Relaxed structures: I4/mmm Hf3Te2(001) on R-3c Al2O3(11-23)

3 cells of Hf3Te2(001) on 1 of Al2O3(11-23), with [1-10] along [01-1-1]; the film is strained by +2.7% and −2.9% in the plane and +0.3% along its normal. The learned potential PET-MAD placed the film on the substrate, for up to three pairs of terminations. DFT then relaxed up to 6 Å on each side of the interface, with the rest of the substrate held and the rest of the film rigid, and the same atoms of each slab alone.

The interface (32 Al, 18 Hf, 48 O and 12 Te atoms), relaxed in r2SCAN+rVV10:
110
Lattice="5.1145 0 0 2.2049 7.9246 0 0 0 48" pbc="T T F"
Al 4.416 0.337 7.396
O 2.74 0.616 7.406
O 3.431 3.357 7.566
O 4.097 5.739 7.591
O 6.19 3.881 7.677
Al 2.481 4.957 7.75
O 6.714 6.601 7.823
O 0.41 1.463 7.904
Al 2.046 2.3 7.891
Al 4.71 4.222 8.582
Al 4.776 6.993 8.604
O 2.776 4.918 9.575
O 2.008 2.165 9.733
O 3.492 7.645 9.712
O 3.901 0.231 9.837
Al 5.369 1.388 9.764
O 5.398 5.72 9.878
Al 2.025 6.515 9.957
O 4.568 3.009 10.051
Al 2.791 3.528 10.72
Al 2.469 0.737 10.948
O 0.639 1.24 11.613
O 1.324 4.016 11.771
Al 5.324 5.634 11.772
O 1.999 6.443 11.771
O 3.206 2.07 12.005
Al 4.996 2.879 12.004
O 3.881 4.497 12.005
O 4.556 7.27 12.174
Al 2.766 7.768 12.812
Al 2.439 5.013 13.044
O 5.763 5.512 13.682
O 4.234 0.361 13.851
Al 3.119 1.978 13.852
O 4.909 2.788 13.851
O 1.676 0.841 14.085
O 3.206 6.339 14.085
Al 4.996 7.148 14.085
O 2.351 3.615 14.255
Al 5.676 4.113 14.892
Al 5.348 1.358 15.125
O 3.558 1.856 15.763
O 4.234 4.63 15.932
Al 3.119 6.247 15.933
O 4.909 7.057 15.932
O 1.001 2.683 16.166
Al 2.791 3.492 16.165
O 1.676 5.11 16.166
O 2.352 7.884 16.335
Al 3.471 0.457 16.973
Al 5.348 5.627 17.206
O 3.558 6.125 17.844
O 2.029 0.974 18.013
Al 0.914 2.592 18.013
O 2.704 3.401 18.013
O 4.588 1.456 18.245
O 6.137 6.941 18.235
Al 2.804 7.777 18.279
O 5.271 4.229 18.412
Al 3.454 4.733 19.063
Al 3.124 1.947 19.293
O 1.347 2.46 19.973
O 2.025 5.249 20.147
Al 6.081 6.858 20.055
O 2.716 7.686 20.152
O 3.905 3.295 20.292
Al 5.679 4.093 20.283
O 4.616 5.74 20.312
O 3.12 0.542 20.437
Al 1.199 1.205 21.395
Al 3.282 6.342 21.417
Al 3.862 3.167 22.119
O 5.501 4.017 22.126
Al 3.433 0.484 22.241
O 6.525 6.767 22.159
O 4.842 1.565 22.339
O 4.019 7.607 22.425
O 2.478 2.073 22.455
O 3.114 4.829 22.62
Al 6.54 5.146 22.815
Te 0.895 0.174 25.417
Te 5.746 5.461 25.441
Te 3.323 2.814 25.477
Hf 3.451 0.183 26.776
Hf 5.888 2.797 26.786
Hf 3.209 5.464 26.78
Hf 0.894 0.173 28.463
Hf 3.339 2.815 28.476
Hf 5.777 5.457 28.471
Hf 3.451 0.175 30.168
Hf 5.89 2.817 30.168
Hf 3.216 5.458 30.168
Te 0.891 0.173 31.487
Te 3.331 2.815 31.487
Te 5.771 5.456 31.487
Te 3.451 0.173 34.591
Te 5.89 2.815 34.591
Te 3.216 5.457 34.591
Hf 0.896 0.175 35.912
Hf 3.336 2.816 35.912
Hf 5.776 5.458 35.912
Hf 3.452 0.172 37.611
Hf 5.892 2.813 37.611
Hf 3.217 5.455 37.611
Hf 0.894 0.173 39.295
Hf 3.334 2.814 39.295
Hf 5.774 5.456 39.295
Te 3.452 0.172 40.62
Te 5.892 2.813 40.62
Te 3.217 5.455 40.62

The strained slab of I4/mmm Hf3Te2(001) alone (18 Hf and 12 Te atoms), relaxed in r2SCAN+rVV10:
30
Lattice="5.1145 0 0 2.2049 7.9246 0 0 0 28.8" pbc="T T F"
Te 0.899 0.237 6.81
Te 3.339 2.878 6.81
Te 5.779 5.52 6.81
Hf 3.456 0.237 8.147
Hf 5.896 2.878 8.147
Hf 3.222 5.52 8.147
Hf 0.9 0.236 9.83
Hf 3.34 2.877 9.83
Hf 5.779 5.519 9.83
Hf 3.457 0.237 11.528
Hf 5.897 2.879 11.528
Hf 3.222 5.52 11.528
Te 0.898 0.235 12.848
Te 3.337 2.877 12.848
Te 5.777 5.519 12.848
Te 3.457 0.236 15.951
Te 5.897 2.877 15.951
Te 3.222 5.519 15.951
Hf 0.902 0.237 17.273
Hf 3.342 2.878 17.273
Hf 5.782 5.52 17.273
Hf 3.459 0.234 18.971
Hf 5.898 2.875 18.971
Hf 3.224 5.517 18.971
Hf 0.901 0.235 20.655
Hf 3.341 2.876 20.655
Hf 5.78 5.518 20.655
Te 3.458 0.234 21.98
Te 5.898 2.875 21.98
Te 3.223 5.517 21.98
